Relaxed point defects in Y5Zr3N8 (R-3m)

Each is one defect in a periodic cell, named by the atoms that it adds and removes. Nearby atoms may have rearranged, and its site needn't be the most stable one. Unless it was free, the lattice is the bulk crystal's, which may come from another functional.

One interstitial Be atom (BeN32Y20Zr12), relaxed in r2SCAN with the lattice free:
65
Lattice="6.7433 3.8933 -5.5307 0 7.7865 5.5307 6.7433 -3.8933 5.5307" pbc="T T T"
N 8.468 1.02 -1.309
N 11.773 1.02 -1.309
N 6.779 3.924 -1.314
N 10.12 3.861 -1.342
N 5.108 6.839 -1.309
N 8.395 6.85 -1.342
N 6.761 9.702 -1.309
N 1.887 1.1 -1.228
N 4.867 1.1 -1.228
N 3.377 3.68 -1.228
Be 3.377 1.96 -0.597
Y 6.732 0.023 -0.018
Zr 8.495 2.945 -0.003
Zr 11.746 2.945 -0.003
Zr 6.789 5.9 -0.003
Zr 8.414 8.716 -0.003
Zr 5.324 3.084 0.066
N 3.377 1.96 1.122
N 10.12 1.945 1.287
N 6.776 2.028 1.313
N 5.135 4.87 1.313
N 8.407 4.864 1.301
N 6.736 7.808 1.287
Y 8.43 0.991 2.737
Y 11.811 0.991 2.737
Y 5.064 6.82 2.737
Y 6.755 9.749 2.737
Y 1.693 0.988 2.764
Y 5.062 0.988 2.764
Y 3.377 3.905 2.764
Y 6.785 3.928 2.787
Y 10.12 3.907 2.762
Y 13.456 3.928 2.787
Y 8.435 6.827 2.762
Y 10.12 9.705 2.787
N 6.719 0.031 4.217
N 8.389 2.946 4.222
N 5.103 2.957 4.189
N 3.377 5.819 4.217
N 6.737 5.808 4.222
N 10.12 5.854 4.23
Y 6.766 -3.87 5.513
Y 10.12 1.941 5.513
Y 3.377 1.96 5.523
Zr 6.709 2.007 5.528
Zr 5.084 4.823 5.528
Zr 8.423 4.874 5.487
Zr 11.818 4.874 5.487
Zr 10.12 7.814 5.487
Zr 8.174 -0.809 5.597
Zr 3.377 7.499 5.597
N 6.722 -1.866 6.844
N 5.091 0.971 6.832
N 8.363 0.977 6.844
N 3.377 3.939 6.832
N 6.762 3.914 6.817
N 10.12 3.934 6.804
N 1.736 6.77 6.844
N 5.018 6.77 6.844
N 8.458 6.813 6.804
N 11.783 6.813 6.804
Y 10.12 5.854 8.078
Y 5.063 2.933 8.292
Y 8.434 2.927 8.268
Y 6.743 5.856 8.268
